Relaxed crystal structures

CsNO2 (P21), relaxed in r2SCAN+rVV10:
{"group": "P2_1", "cell": {"a": 5.898, "b": 5.843, "c": 4.551, "beta": 98.38}, "sites": [["Cs", "2a", 0.2559, 0.5, -0.0444], ["N", "2a", 0.2321, 0.0355, 0.4459], ["O", "2a", 0.4088, 0.1583, 0.479], ["O", "2a", 0.1553, 0.9854, 0.6816]]}

CsNO2 (Cmcm), relaxed in r2SCAN+rVV10:
{"group": "Cmcm", "cell": {"a": 7.004, "b": 5.907, "c": 7.581}, "sites": [["Cs", "4a", 0, 0, 0], ["N", "4c", 0, 0.5244, 0.25], ["O", "8g", 0.1513, 0.4096, 0.25]]}

CsBiO2 (P21/c), relaxed in r2SCAN:
{"group": "P2_1/c", "cell": {"a": 7.283, "b": 8.277, "c": 6.522, "beta": 107.27}, "sites": [["Cs", "4e", 0.1255, 0.0918, 0.3029], ["Bi", "4e", 0.4049, 0.6789, 0.3826], ["O", "4e", 0.2111, 0.7413, 0.5556], ["O", "4e", 0.3198, 0.0561, 0.8292]]}
